Relaxed crystal structures

W56Mo8O (Cm), no spin, relaxed in r2SCAN:
{"group": "Cm", "cell": {"a": 17.917, "b": 12.758, "c": 12.671, "beta": 134.95}, "sites": [["W", "2a", 0, 0, 0], ["W", "2a", -0.0004, 0, 0.4987], ["W", "2a", 0.2461, 0, 0.4918], ["W", "2a", 0.2468, 0, 0.7491], ["W", "2a", 0.2501, 0, 0.2496], ["W", "2a", 0.2502, 0, -0.0007], ["W", "2a", 0.4989, 0, 0.4982], ["W", "2a", 0.5035, 0, 0.0059], ["W", "2a", 0.7491, 0, 0.4981], ["W", "2a", 0.7503, 0, 0.2491], ["W", "2a", 0.7489, 0, 0.7491], ["W", "2a", 0.7499, 0, 0.0003], ["W", "4b", -0.0007, 0.2503, 0.249], ["W", "4b", -0.0006, 0.2503, 0.4989], ["W", "4b", 0.0013, 0.2466, 0.0022], ["W", "4b", 0.0011, 0.247, 0.7497], ["W", "4b", 0.1246, 0.1251, 0.2492], ["W", "4b", 0.1255, 0.124, -0.0001], ["W", "4b", 0.1248, 0.1251, 0.749], ["W", "4b", 0.122, 0.1269, 0.4965], ["W", "4b", 0.1242, 0.3759, 0.4988], ["W", "4b", 0.1246, 0.3746, -0.0007], ["W", "4b", 0.1239, 0.3757, 0.2479], ["W", "4b", 0.1236, 0.3758, 0.749], ["W", "4b", 0.2491, 0.2518, 0.498], ["W", "4b", 0.2499, 0.25, -0.0005], ["W", "4b", 0.3745, 0.1248, 0.249], ["W", "4b", 0.3749, 0.1258, 0.4992], ["W", "4b", 0.3775, 0.148, 0.7531], ["W", "4b", 0.3742, 0.3758, -0.0007], ["W", "4b", 0.3751, 0.3796, 0.7495], ["W", "4b", 0.3751, 0.1256, -0.0001], ["W", "4b", 0.3743, 0.375, 0.2489], ["W", "4b", 0.3744, 0.3757, 0.4985], ["Mo", "2a", 0.0001, 0, 0.7491], ["Mo", "2a", 0.499, 0, 0.2491], ["Mo", "2a", 0.5025, 0, 0.7498], ["Mo", "2a", 0.9994, 0, 0.2493], ["Mo", "4b", 0.2493, 0.2518, 0.7496], ["Mo", "4b", 0.25, 0.25, 0.2494], ["O", "2a", 0.3451, 0, 0.7175]]}
